Relaxed point defects in Bi2ZnO5 (Pbca)

Each is one defect in a periodic cell, named by the atoms that it adds and removes. Nearby atoms may have rearranged, and its site needn't be the most stable one. Unless it was free, the lattice is the bulk crystal's, which may come from another functional.

One interstitial Ni atom (Bi32NiO80Zn16, charge +1, atomic moments summing to 0.9 μB), loosely relaxed in r2SCAN:
129
Lattice="-11.0477 0 0 -5.5238 0 10.0738 0 16.0292 0" pbc="T T T"
O -3.678 5.718 0.02
O -9.301 5.834 0.101
O -1.156 7.242 0.104
O -10.086 13.788 0.079
O -6.41 7.046 0.243
O -7.758 9.686 0.188
O -7.263 15.178 0.155
O -1.768 15.163 0.17
Ni -8.988 8.683 1.127
Bi -7.645 1.004 1.195
Bi -2.126 1.01 1.191
Bi -5.989 8.955 1.189
Bi -0.899 9.121 1.21
Bi -10.373 3.95 1.344
Bi -3.425 12.042 1.299
Bi -4.868 3.952 1.371
Zn -7.903 6.258 1.422
Zn -2.433 6.31 1.409
Bi -8.928 12.047 1.386
Zn -11.366 14.387 1.429
Zn -5.823 14.405 1.438
O -5.461 10.916 1.78
O -10.914 10.89 1.901
O -8.419 2.807 1.959
O -2.904 2.819 1.955
O -5.982 0.151 2.25
O -11.998 5.214 2.239
O -11.523 0.131 2.251
O -6.494 5.188 2.312
O -7.736 8.164 2.314
O -1.776 13.248 2.268
O -7.285 13.298 2.293
O -10.301 8.163 2.39
O -2.172 7.966 2.463
O -8.757 0.132 2.795
O -3.228 0.141 2.789
O -9.247 5.202 2.77
O -3.734 5.218 2.766
O -4.986 8.139 2.833
O -10.053 13.251 2.798
O -4.504 13.257 2.757
O -2.527 10.647 2.868
O -11.188 2.813 3.092
O -5.663 2.813 3.122
O -8.158 10.94 3.203
Zn -10.694 6.39 3.52
Zn -5.17 6.332 3.64
Bi -11.701 11.992 3.646
Zn -8.586 14.4 3.64
Zn -3.048 14.396 3.609
Bi -7.633 3.944 3.716
Bi -2.081 3.998 3.688
Bi -6.164 12.026 3.67
Bi -10.415 0.999 3.847
Bi -4.872 1.006 3.859
Bi -3.36 8.99 3.924
Bi -8.925 9.109 3.99
O -11.982 5.846 4.918
O -9.356 7.204 4.871
O -10.033 15.172 4.905
O -4.478 15.178 4.892
O -6.484 5.77 4.974
O -3.785 7.153 4.951
O -12.842 13.813 5
O -7.309 13.781 4.995
O -9.238 2.207 5.073
O -3.72 2.232 5.099
O -4.537 10.281 5.053
O -6.542 0.828 5.175
O -12.079 0.869 5.184
O -7.233 8.842 5.202
O -10.159 10.3 5.173
O -12.783 8.88 5.277
Bi -7.655 6.969 6.209
Bi -6.143 15.023 6.214
Bi -11.706 15.059 6.223
Bi -13.154 6.962 6.251
Zn -7.988 1.622 6.446
Bi -10.431 3.984 6.37
Bi -4.894 4.002 6.391
Zn -5.82 9.655 6.428
Bi -14.45 12.084 6.39
Bi -8.946 12.101 6.396
Zn -13.53 1.64 6.478
Zn -11.365 9.665 6.562
O -13.936 5.111 6.923
O -5.34 13.203 6.948
O -8.488 5.166 6.961
O -10.936 13.24 7.049
O -7.293 10.836 7.231
O -6.542 2.748 7.288
O -12.075 2.754 7.321
O -6.027 7.884 7.282
O -13.365 15.887 7.292
O -7.824 15.866 7.26
O -11.572 7.89 7.387
O -12.821 10.801 7.398
O -4.539 10.783 7.743
O -14.841 2.771 7.825
O -9.318 2.757 7.787
O -8.796 7.875 7.756
O -10.06 10.867 7.839
O -10.582 15.902 7.819
O -14.315 7.79 7.866
O -5.078 15.864 7.855
O -11.232 5.172 8.089
O -5.722 5.169 8.13
O -13.664 13.216 8.153
O -8.132 13.212 8.158
Zn -14.102 9.633 8.441
Zn -8.61 9.66 8.537
Zn -10.763 1.639 8.658
Zn -5.236 1.629 8.65
Bi -13.184 4.009 8.711
Bi -7.668 3.989 8.706
Bi -6.165 12.037 8.684
Bi -11.679 12.151 8.735
Bi -10.375 6.939 8.872
Bi -4.987 6.99 8.899
Bi -14.456 15.029 8.913
Bi -8.922 15.042 8.881
O -14.837 0.846 9.939
O -9.305 0.858 9.919
O -9.949 8.826 9.888
O -15.732 8.995 9.905
O -7.436 10.335 9.93
O -12.009 2.231 10.036
O -6.48 2.217 10.029
O -10.156 13.802 10.065

One interstitial Ni atom (Bi32NiO80Zn16, charge +3, atomic moments summing to 1 μB), loosely relaxed in r2SCAN:
129
Lattice="-11.0477 0 0 -5.5238 0 10.0738 0 16.0292 0" pbc="T T T"
Ni -5.525 0.004 0
O -3.746 5.77 0.04
O -1.839 10.283 0.01
O -6.56 7.174 0.125
O -10.034 13.817 0.079
O -4.724 14.335 0.106
O -1.658 15.24 0.136
O -1.019 7.169 0.151
O -7.234 15.216 0.17
Bi -2.092 1.025 1.236
Bi -11.684 9.021 1.19
Bi -6.163 9.007 1.187
Bi -7.842 1.013 1.263
Bi -10.467 4.026 1.34
Bi -4.924 4.008 1.338
Zn -7.995 6.383 1.395
Zn -2.481 6.381 1.398
Bi -3.368 11.927 1.406
Bi -8.898 11.985 1.378
Zn -11.322 14.37 1.455
O -8.408 2.918 1.806
O -10.867 10.838 1.929
Zn -5.777 14.252 1.852
O -2.985 2.799 1.956
O -5.356 10.803 1.987
O -5.956 0.177 2.118
O -2.299 8.141 2.241
O -7.839 8.156 2.227
O -11.526 0.103 2.302
O -12.094 5.248 2.267
O -6.549 5.261 2.256
O -1.743 13.221 2.259
O -7.293 13.193 2.374
O -3.263 0.103 2.733
O -9.335 5.244 2.749
O -3.813 5.21 2.745
O -5.073 8.139 2.799
O -10.606 8.171 2.813
O -10.036 13.237 2.798
O -8.771 0.124 2.886
O -4.484 13.157 2.885
O -11.273 2.779 3.048
O -2.58 10.795 3.042
O -5.729 2.834 3.083
O -8.127 10.806 3.109
Zn -10.783 6.387 3.601
Zn -5.237 6.369 3.615
Zn -3.024 14.382 3.616
Bi -7.668 4.048 3.672
Bi -2.165 3.993 3.676
Bi -11.659 11.976 3.678
Zn -8.625 14.338 3.708
Bi -4.873 1.057 3.818
Bi -3.404 8.987 3.843
Bi -6.18 11.842 3.766
Bi -10.473 1.011 3.912
Bi -8.928 8.999 3.855
O -4.463 15.224 4.836
O -9.306 7.147 4.881
O -3.761 7.126 4.874
O -9.264 2.266 5.036
O -12.007 5.797 5.021
O -6.506 5.778 4.98
O -12.851 13.776 5.01
O -7.31 13.769 5.038
O -10.023 15.206 4.964
O -6.551 0.828 5.11
O -3.724 2.259 5.065
O -4.568 10.238 5.055
O -10.068 10.257 5.095
O -12.111 0.811 5.238
O -12.814 8.91 5.201
O -7.268 8.886 5.194
Bi -13.17 7.049 6.232
Bi -7.647 7.035 6.22
Bi -6.101 15.024 6.162
Bi -10.394 4.193 6.308
Bi -11.701 14.978 6.256
Zn -7.948 1.695 6.365
Bi -4.916 4.06 6.397
Bi -14.411 12.043 6.399
Bi -8.906 11.987 6.404
Zn -13.549 1.653 6.457
Zn -5.79 9.645 6.475
Zn -11.34 9.671 6.46
O -13.995 5.242 7.032
O -8.447 5.227 6.965
O -10.846 13.2 6.992
O -5.302 13.255 7.027
O -12.09 2.879 7.189
O -7.803 15.909 7.187
O -6.538 2.797 7.276
O -11.502 7.899 7.275
O -5.969 7.863 7.262
O -12.763 10.826 7.331
O -7.239 10.79 7.326
O -13.311 15.932 7.341
O -9.281 2.841 7.699
O -14.83 2.814 7.814
O -14.276 7.894 7.833
O -8.735 7.878 7.848
O -10.026 10.774 7.82
O -4.482 10.788 7.808
O -5.049 15.932 7.772
O -10.618 15.859 7.956
O -11.218 5.233 8.087
O -5.707 5.196 8.147
O -13.589 13.236 8.119
Zn -10.796 1.783 8.221
O -8.167 13.117 8.269
Zn -5.252 1.667 8.619
Bi -7.677 4.049 8.696
Bi -13.206 4.109 8.668
Zn -14.095 9.654 8.676
Zn -8.58 9.651 8.68
Bi -11.65 12.028 8.738
Bi -6.108 12.008 8.736
Bi -14.482 15.011 8.839
Bi -8.731 15.023 8.812
Bi -10.412 7.029 8.887
Bi -4.891 7.014 8.885
O -14.917 0.795 9.938
O -9.34 0.82 9.905
O -15.555 8.866 9.925
O -10.015 8.863 9.948
O -11.85 1.701 9.968
O -6.539 2.219 9.995
O -12.83 10.265 10.035
O -14.735 5.751 10.064

One interstitial Cu atom (Bi32CuO80Zn16, charge +1), loosely relaxed in r2SCAN:
129
Lattice="-11.0477 0 0 -5.5238 0 10.0738 0 16.0292 0" pbc="T T T"
O -3.68 5.78 0.038
O -4.556 13.709 0.005
O -9.235 5.789 0.074
O -9.993 13.929 0.109
O -6.522 7.156 0.187
O -1.015 7.166 0.173
O -1.847 15.121 0.222
O -7.108 15.232 0.159
Cu -10.524 1.009 0.576
Bi -2.332 0.964 1.186
Bi -11.666 9.027 1.197
Bi -6.134 9.026 1.199
Bi -7.397 1.087 1.282
Bi -4.904 4.04 1.34
Bi -10.418 4.069 1.37
Zn -7.972 6.391 1.442
Zn -2.472 6.394 1.448
Bi -8.913 12.022 1.364
Bi -3.359 11.973 1.391
Zn -5.791 14.312 1.398
Zn -11.377 14.367 1.43
O -8.447 2.875 1.913
O -2.949 2.857 1.89
O -10.878 10.85 1.938
O -5.34 10.836 1.957
O -11.458 0.281 2.09
O -6.543 5.248 2.312
O -12.075 5.268 2.289
O -7.799 8.168 2.26
O -2.294 8.176 2.251
O -7.269 13.24 2.267
O -1.732 13.242 2.297
O -5.94 16.012 2.373
O -8.749 0.203 2.73
O -3.793 5.234 2.816
O -9.312 5.253 2.794
O -10.568 8.162 2.801
O -5.043 8.159 2.813
O -4.499 13.236 2.778
O -10.028 13.273 2.773
O -3.189 0.147 2.914
O -5.824 2.641 2.942
O -11.179 2.882 3.135
O -8.126 10.852 3.111
O -2.579 10.844 3.152
Zn -10.762 6.399 3.647
Zn -5.243 6.39 3.642
Zn -8.552 14.438 3.575
Bi -7.683 3.979 3.677
Bi -2.122 4.001 3.685
Bi -11.644 11.996 3.699
Bi -6.157 11.999 3.686
Zn -3.082 14.348 3.657
Bi -10.406 1.046 3.865
Bi -4.907 0.977 3.931
Bi -8.905 9.028 3.86
Bi -3.382 9.021 3.877
O -9.303 7.174 4.896
O -3.793 7.169 4.917
O -9.988 15.21 4.861
O -12.017 5.772 5.006
O -6.489 5.801 5.038
O -12.826 13.779 4.994
O -7.324 13.825 4.982
O -4.472 15.174 4.965
O -12.087 0.825 5.144
O -9.245 2.253 5.111
O -3.744 2.277 5.058
O -10.087 10.236 5.085
O -4.546 10.247 5.111
O -12.766 8.843 5.196
O -7.259 8.888 5.21
O -6.54 0.828 5.273
Bi -13.176 7.01 6.235
Bi -7.659 7.041 6.241
Bi -11.646 15.007 6.189
Bi -6.15 14.972 6.269
Zn -13.509 1.644 6.414
Bi -10.44 4.056 6.438
Bi -4.884 4.151 6.367
Bi -14.409 12.019 6.398
Bi -8.886 12.009 6.38
Zn -8.027 1.628 6.477
Zn -11.324 9.637 6.466
Zn -5.796 9.648 6.482
O -5.355 13.146 6.95
O -13.969 5.193 6.991
O -8.483 5.237 7.039
O -10.824 13.21 6.969
O -6.591 2.872 7.216
O -13.295 15.894 7.242
O -12.079 2.764 7.299
O -11.498 7.85 7.286
O -5.983 7.877 7.307
O -12.77 10.775 7.301
O -7.236 10.79 7.328
O -7.741 15.934 7.388
O -14.88 2.786 7.729
O -9.303 2.8 7.841
O -8.752 7.885 7.849
O -10 10.785 7.805
O -4.475 10.791 7.833
O -10.531 15.9 7.758
O -14.258 7.865 7.857
O -5.011 15.827 7.894
O -13.598 13.2 8.147
O -8.061 13.22 8.08
Zn -5.394 1.65 8.245
O -11.239 5.165 8.211
O -5.676 5.21 8.152
Zn -10.758 1.628 8.611
Bi -13.225 3.965 8.722
Bi -7.673 4.084 8.705
Zn -14.082 9.649 8.673
Zn -8.567 9.657 8.672
Bi -11.643 12.018 8.715
Bi -6.123 12.024 8.72
Bi -15.929 7.025 8.917
Bi -10.412 7.006 8.905
Bi -14.279 15.043 8.907
Bi -8.942 14.968 8.867
O -14.45 1.024 9.816
O -15.524 8.866 9.948
O -10.007 8.859 9.937
O -9.47 0.745 9.957
O -6.517 2.005 9.97
O -12.821 10.243 10.037
O -7.303 10.25 10.036
O -11.857 2.332 10.055

One interstitial Cu atom (Bi32CuO80Zn16, charge +3), loosely relaxed in r2SCAN:
129
Lattice="-11.0477 0 0 -5.5238 0 10.0738 0 16.0292 0" pbc="T T T"
O -3.66 5.743 0.012
O -4.599 13.802 0.025
O -1.172 7.319 0.125
O -10.064 13.796 0.098
O -9.354 5.999 0.207
O -7.761 9.652 0.175
O -7.255 15.172 0.151
O -1.753 15.174 0.158
O -6.413 7.057 0.267
Cu -8.998 8.69 1.124
Bi -7.636 1.001 1.195
Bi -2.122 1.014 1.192
Bi -5.971 8.936 1.18
Bi -0.952 9.163 1.251
Bi -8.953 12.098 1.339
Bi -3.439 12.062 1.272
Bi -4.857 3.945 1.378
Bi -10.366 3.962 1.351
Zn -2.421 6.303 1.419
Zn -11.38 14.398 1.414
Zn -5.834 14.399 1.442
Zn -7.868 6.214 1.467
O -5.496 10.876 1.747
O -10.936 10.873 1.876
O -8.409 2.807 1.968
O -2.899 2.821 1.963
O -11.986 5.221 2.245
O -1.795 13.234 2.247
O -11.525 0.131 2.252
O -5.984 0.14 2.252
O -6.471 5.179 2.345
O -7.756 8.162 2.313
O -7.31 13.269 2.276
O -10.293 8.22 2.41
O -2.098 7.925 2.519
O -8.756 0.126 2.786
O -3.23 0.133 2.78
O -9.235 5.198 2.793
O -3.721 5.219 2.769
O -4.967 8.118 2.807
O -2.497 10.553 2.783
O -10.067 13.237 2.798
O -4.525 13.21 2.781
O -11.181 2.815 3.072
O -5.658 2.802 3.111
O -8.201 10.845 3.137
Zn -10.702 6.379 3.52
Zn -5.166 6.317 3.645
Bi -11.71 12.003 3.64
Zn -8.583 14.402 3.643
Zn -3.055 14.393 3.608
Bi -7.629 3.909 3.731
Bi -2.076 3.99 3.692
Bi -6.19 12.004 3.666
Bi -10.406 0.998 3.839
Bi -4.865 0.999 3.855
Bi -3.352 8.979 3.934
Bi -8.911 9.107 4.031
O -9.357 7.228 4.845
O -11.973 5.859 4.942
O -10.016 15.174 4.901
O -4.464 15.173 4.893
O -6.477 5.782 4.999
O -3.799 7.161 4.956
O -4.548 10.295 5.006
O -12.812 13.805 4.97
O -7.28 13.767 4.969
O -9.232 2.217 5.064
O -3.727 2.245 5.098
O -10.177 10.277 5.149
O -6.536 0.828 5.171
O -12.065 0.883 5.18
O -7.205 8.823 5.192
O -12.804 8.883 5.316
Bi -7.651 6.96 6.221
Bi -6.134 15.024 6.205
Bi -11.691 15.07 6.207
Bi -13.164 6.957 6.263
Zn -7.986 1.616 6.442
Bi -10.435 3.977 6.37
Bi -4.89 3.99 6.396
Zn -5.807 9.676 6.422
Bi -14.441 12.102 6.391
Bi -8.945 12.123 6.406
Zn -13.526 1.637 6.464
Zn -11.361 9.66 6.576
O -13.939 5.122 6.931
O -5.343 13.193 6.937
O -8.497 5.184 6.966
O -10.939 13.24 7.042
O -7.295 10.834 7.225
O -7.826 15.852 7.242
O -12.078 2.758 7.326
O -6.539 2.751 7.292
O -6.051 7.915 7.309
O -13.364 15.877 7.268
O -11.601 7.894 7.42
O -12.813 10.805 7.405
O -8.824 7.888 7.716
O -4.537 10.776 7.722
O -14.834 2.765 7.822
O -9.314 2.752 7.781
O -10.061 10.864 7.824
O -10.585 15.894 7.829
O -14.342 7.788 7.881
O -5.079 15.857 7.862
O -11.232 5.167 8.107
O -5.714 5.183 8.169
O -13.675 13.209 8.166
O -8.14 13.204 8.167
Zn -14.096 9.638 8.402
Zn -8.61 9.661 8.51
Zn -10.76 1.635 8.662
Zn -5.236 1.627 8.658
Bi -13.184 3.987 8.719
Bi -7.673 3.965 8.714
Bi -6.161 12.037 8.666
Bi -11.675 12.156 8.733
Bi -10.374 6.927 8.863
Bi -5.013 7.01 8.904
Bi -14.443 15.047 8.908
Bi -8.913 15.055 8.885
O -14.825 0.861 9.934
O -9.298 0.869 9.918
O -9.951 8.817 9.869
O -15.744 9.032 9.931
O -7.45 10.321 9.928
O -12.014 2.243 10.029
O -6.478 2.238 10.034

One interstitial Cu atom (Bi32CuO80Zn16, charge -1, atomic moments summing to 1.8 μB), loosely relaxed in r2SCAN:
129
Lattice="-11.0477 0 0 -5.5238 0 10.0738 0 16.0292 0" pbc="T T T"
O -3.633 5.78 0.017
O -4.579 13.739 0.018
O -0.596 1.774 0.143
O -9.218 5.795 0.084
O -10.036 13.931 0.148
O -7.145 15.172 0.069
O -6.501 7.155 0.172
O -0.998 7.159 0.157
O -1.865 15.086 0.234
Cu -10.31 0.677 1.063
Bi -2.255 0.951 1.201
Bi -7.302 1.15 1.172
Bi -11.685 9.03 1.188
Bi -6.16 9.032 1.19
Bi -4.858 4.024 1.332
Bi -10.383 4.093 1.351
Zn -7.953 6.394 1.447
Bi -8.962 12.011 1.362
Bi -3.423 11.953 1.38
Zn -5.843 14.321 1.401
Zn -2.449 6.388 1.458
Zn -11.457 14.264 1.45
O -2.837 2.873 1.835
O -8.505 3.008 1.833
O -5.387 10.848 1.976
O -10.909 10.853 1.964
O -7.834 8.187 2.235
O -2.327 8.19 2.22
O -11.589 0.117 2.309
O -6.511 5.25 2.28
O -12.063 5.298 2.342
O -7.329 13.248 2.263
O -1.796 13.2 2.317
O -5.975 15.918 2.492
O -8.994 0.246 2.595
O -3.761 5.231 2.809
O -9.307 5.325 2.797
O -10.606 8.191 2.829
O -5.073 8.158 2.807
O -10.082 13.247 2.794
O -4.536 13.216 2.78
O -3.206 0.13 2.859
O -5.76 2.654 2.916
O -2.611 10.834 3.125
O -8.153 10.864 3.099
O -11.165 2.859 3.151
Zn -8.62 14.477 3.525
Bi -7.685 3.979 3.596
Zn -5.226 6.376 3.629
Zn -3.115 14.339 3.644
Bi -2.09 3.999 3.699
Zn -10.76 6.416 3.65
Bi -11.696 11.959 3.726
Bi -6.213 12.024 3.702
Bi -4.905 0.945 3.906
Bi -8.925 9.034 3.864
Bi -3.416 9.017 3.864
Bi -10.407 1.068 3.99
O -9.301 7.181 4.931
O -3.791 7.173 4.903
O -7.366 13.874 4.938
O -9.994 15.205 4.928
O -3.742 2.244 5.025
O -11.993 5.769 5.024
O -6.481 5.796 5.01
O -12.839 13.788 4.979
O -4.464 15.159 4.986
O -10.099 10.257 5.104
O -4.575 10.254 5.099
O -12.11 0.823 5.182
O -9.194 2.258 5.163
O -12.788 8.865 5.178
O -7.258 8.911 5.187
O -6.534 0.854 5.272
Bi -13.174 7.018 6.225
Bi -7.612 7.054 6.23
Bi -11.684 14.997 6.21
Bi -6.172 14.986 6.242
Zn -13.511 1.657 6.419
Bi -10.355 4.127 6.375
Bi -4.871 4.08 6.375
Bi -14.454 12.007 6.368
Bi -8.922 12.032 6.377
Zn -7.945 1.672 6.548
Zn -11.345 9.644 6.475
Zn -5.816 9.666 6.482
O -14.01 5.206 6.929
O -5.408 13.122 6.9
O -10.874 13.201 6.977
O -12.027 2.849 7.148
O -8.387 5.248 7.095
O -13.337 15.882 7.231
O -11.487 7.862 7.268
O -5.942 7.886 7.288
O -12.796 10.779 7.293
O -7.27 10.8 7.318
O -6.49 2.783 7.388
O -7.792 15.903 7.354
O -14.772 2.766 7.701
O -9.232 2.859 7.798
O -8.719 7.907 7.844
O -10.028 10.81 7.809
O -4.506 10.787 7.814
O -10.574 15.898 7.794
O -14.227 7.867 7.874
O -5.047 15.777 7.872
O -11.194 5.209 8.13
O -5.659 5.196 8.148
O -13.67 13.154 8.126
O -8.102 13.209 8.099
Zn -5.198 1.622 8.432
Zn -10.679 1.699 8.496
Bi -13.115 4.014 8.674
Zn -14.103 9.665 8.663
Zn -8.585 9.686 8.665
Bi -11.698 12.025 8.725
Bi -6.155 12.036 8.705
Bi -7.616 4.117 8.752
Bi -15.902 7.024 8.913
Bi -10.378 7.033 8.897
Bi -14.333 15.003 8.89
Bi -8.956 14.979 8.876
O -14.614 0.941 9.764
O -11.801 2.482 9.838
O -9.35 0.839 9.891
O -15.539 8.891 9.949
O -10.019 8.904 9.942
O -12.844 10.264 10.023
O -7.305 10.276 10.015

One interstitial Cu atom (Bi32CuO80Zn16, atomic moments summing to 0.9 μB), loosely relaxed in r2SCAN:
129
Lattice="-11.0477 0 0 -5.5238 0 10.0738 0 16.0292 0" pbc="T T T"
O -3.641 5.8 0.001
O -4.575 13.733 0.029
O -9.219 5.802 0.057
O -7.144 15.215 0.087
O -0.581 1.8 0.16
O -6.508 7.16 0.172
O -1.005 7.168 0.165
O -10.033 13.914 0.154
O -1.847 15.086 0.233
Cu -10.317 0.69 1.095
Bi -2.256 0.961 1.204
Bi -7.336 1.138 1.183
Bi -11.679 9.028 1.192
Bi -6.152 9.029 1.193
Bi -4.864 4.031 1.321
Bi -10.411 4.076 1.359
Zn -7.968 6.39 1.432
Bi -8.963 12.005 1.355
Bi -3.423 11.961 1.372
Zn -5.849 14.33 1.393
Zn -2.465 6.394 1.455
Zn -11.455 14.268 1.462
O -2.854 2.895 1.831
O -8.487 2.961 1.849
O -10.912 10.836 1.962
O -5.383 10.834 1.967
O -2.301 8.179 2.244
O -7.33 13.238 2.248
O -11.595 0.122 2.319
O -12.069 5.3 2.323
O -6.519 5.253 2.275
O -7.809 8.165 2.252
O -1.801 13.188 2.319
O -6.01 15.964 2.451
O -8.972 0.248 2.551
O -3.783 5.242 2.793
O -9.304 5.297 2.785
O -5.048 8.147 2.785
O -10.578 8.165 2.803
O -10.082 13.235 2.8
O -4.546 13.225 2.773
O -3.248 0.147 2.862
O -5.771 2.658 2.888
O -8.15 10.844 3.097
O -2.618 10.825 3.128
O -11.181 2.894 3.151
Zn -8.624 14.468 3.528
Bi -7.679 3.977 3.605
Zn -10.76 6.401 3.645
Zn -5.24 6.381 3.625
Zn -3.12 14.356 3.642
Bi -2.115 4.003 3.681
Bi -11.699 11.959 3.732
Bi -6.209 12.028 3.701
Bi -4.92 0.968 3.913
Bi -8.916 9.026 3.852
Bi -3.409 9.018 3.863
Bi -10.409 1.082 3.996
O -9.299 7.175 4.913
O -3.795 7.171 4.897
O -7.35 13.862 4.917
O -9.98 15.211 4.922
O -12 5.778 5.02
O -6.489 5.807 5.012
O -12.835 13.786 4.964
O -4.485 15.167 4.972
O -3.766 2.271 5.06
O -10.093 10.23 5.084
O -4.574 10.244 5.088
O -12.106 0.838 5.201
O -9.2 2.292 5.186
O -12.783 8.853 5.183
O -7.254 8.895 5.189
O -6.561 0.865 5.255
Bi -13.178 7.018 6.224
Bi -7.624 7.052 6.227
Bi -11.676 14.99 6.215
Bi -6.178 14.985 6.248
Zn -13.51 1.655 6.425
Bi -10.369 4.109 6.382
Bi -4.868 4.085 6.376
Bi -14.433 12.013 6.377
Bi -8.906 12.025 6.374
Zn -7.946 1.673 6.548
Zn -11.33 9.64 6.464
Zn -5.802 9.663 6.479
O -13.991 5.214 6.946
O -5.385 13.124 6.91
O -10.857 13.181 6.969
O -8.385 5.246 7.07
O -12.026 2.848 7.193
O -13.325 15.886 7.238
O -11.505 7.869 7.284
O -5.97 7.89 7.302
O -12.779 10.767 7.293
O -7.254 10.786 7.317
O -6.485 2.798 7.386
O -7.784 15.913 7.36
O -14.775 2.794 7.725
O -9.245 2.875 7.825
O -14.255 7.875 7.85
O -8.742 7.906 7.822
O -10.009 10.79 7.799
O -4.49 10.783 7.812
O -10.563 15.89 7.796
O -5.041 15.797 7.872
O -11.187 5.219 8.15
O -5.66 5.218 8.149
O -13.634 13.155 8.127
O -8.088 13.202 8.085
Zn -5.19 1.628 8.454
Zn -10.683 1.676 8.524
Bi -13.135 4.026 8.687
Bi -7.623 4.131 8.741
Zn -14.089 9.662 8.655
Zn -8.563 9.677 8.656
Bi -11.671 12.016 8.714
Bi -6.14 12.041 8.698
Bi -15.915 7.03 8.911
Bi -10.391 7.035 8.893
Bi -14.337 15.004 8.887
Bi -8.944 14.976 8.878
O -14.606 0.965 9.798
O -9.349 0.836 9.896
O -11.833 2.42 9.881
O -15.531 8.877 9.945
O -10.009 8.886 9.929
O -12.844 10.239 10.035
O -7.305 10.256 10.026

One interstitial Cu atom (Bi32CuO80Zn16, charge +2, atomic moments summing to 0.9 μB), loosely relaxed in r2SCAN:
129
Lattice="-11.0477 0 0 -5.5238 0 10.0738 0 16.0292 0" pbc="T T T"
O -3.669 5.794 0.022
O -4.593 13.758 0.008
O -9.251 5.796 0.085
O -7.125 15.286 0.125
O -0.605 1.792 0.16
O -6.522 7.167 0.166
O -1.019 7.181 0.154
O -9.997 13.973 0.158
O -1.843 15.098 0.25
Cu -10.346 0.684 1.079
Bi -2.275 0.953 1.194
Bi -7.389 1.113 1.216
Bi -11.68 9.031 1.198
Bi -6.149 9.034 1.196
Bi -4.859 4.043 1.311
Bi -10.396 4.069 1.346
Zn -7.958 6.39 1.43
Zn -2.449 6.398 1.441
Bi -8.945 11.996 1.357
Bi -3.408 11.964 1.377
Zn -5.832 14.335 1.407
Zn -11.437 14.267 1.467
O -2.844 2.876 1.806
O -8.392 2.873 1.856
O -10.902 10.835 1.968
O -5.372 10.841 1.965
O -7.314 13.246 2.242
O -11.611 0.12 2.347
O -6.503 5.246 2.274
O -12.037 5.265 2.278
O -7.804 8.164 2.25
O -2.295 8.173 2.251
O -1.789 13.2 2.324
O -6.103 16.002 2.443
O -8.98 0.206 2.483
O -3.3 0.136 2.822
O -9.28 5.233 2.791
O -3.763 5.227 2.793
O -10.567 8.149 2.79
O -5.047 8.153 2.792
O -10.07 13.236 2.789
O -4.54 13.245 2.765
O -5.766 2.639 2.884
O -11.148 2.847 3.127
O -8.139 10.846 3.088
O -2.611 10.831 3.123
Zn -8.602 14.444 3.516
Bi -7.635 3.985 3.644
Zn -10.745 6.392 3.644
Zn -5.23 6.387 3.629
Zn -3.105 14.358 3.634
Bi -2.108 4.001 3.669
Bi -11.686 11.955 3.724
Bi -6.193 12.021 3.69
Bi -8.916 9.026 3.844
Bi -4.923 0.993 3.924
Bi -3.405 9.023 3.863
Bi -10.425 1.077 3.983
O -9.299 7.167 4.898
O -3.802 7.171 4.902
O -7.345 13.877 4.934
O -9.975 15.241 4.865
O -4.488 15.192 4.945
O -3.743 2.285 5.046
O -12.029 5.769 4.987
O -6.506 5.795 4.998
O -12.84 13.811 4.982
O -9.19 2.267 5.134
O -10.091 10.238 5.075
O -4.557 10.259 5.1
O -12.105 0.843 5.203
O -12.785 8.852 5.184
O -7.263 8.895 5.192
O -6.555 0.862 5.266
Bi -13.183 7.018 6.221
Bi -7.639 7.052 6.225
Bi -11.671 15.001 6.212
Bi -6.166 14.993 6.25
Zn -13.518 1.676 6.438
Bi -10.399 4.1 6.414
Bi -4.884 4.102 6.391
Bi -14.433 12.018 6.388
Bi -8.893 12.016 6.373
Zn -7.979 1.658 6.541
Zn -11.333 9.639 6.454
Zn -5.803 9.658 6.47
O -5.384 13.154 6.925
O -13.977 5.201 6.97
O -10.844 13.207 6.956
O -8.415 5.235 7.053
O -12.044 2.82 7.259
O -11.5 7.856 7.266
O -5.97 7.879 7.285
O -12.782 10.782 7.29
O -7.248 10.79 7.321
O -13.297 15.92 7.275
O -6.523 2.81 7.358
O -7.749 15.922 7.384
O -14.808 2.797 7.744
O -10.526 15.906 7.75
O -9.273 2.848 7.824
O -8.744 7.894 7.833
O -10.011 10.788 7.792
O -4.49 10.796 7.822
O -14.252 7.864 7.86
O -5.008 15.832 7.864
O -13.619 13.206 8.15
O -8.087 13.207 8.095
O -11.198 5.199 8.173
O -5.668 5.213 8.164
Zn -5.251 1.648 8.435
Zn -10.717 1.656 8.546
Bi -13.175 4.033 8.696
Bi -7.652 4.129 8.724
Zn -14.091 9.658 8.66
Zn -8.567 9.668 8.663
Bi -11.656 12.01 8.711
Bi -6.14 12.03 8.71
Bi -15.927 7.039 8.91
Bi -10.405 7.036 8.894
Bi -14.329 15.038 8.887
Bi -8.937 14.971 8.868
O -14.59 0.998 9.838
O -9.361 0.816 9.885
O -15.537 8.882 9.941
O -10.013 8.881 9.93
O -11.853 2.311 9.983
O -12.832 10.251 10.028
O -7.305 10.263 10.029
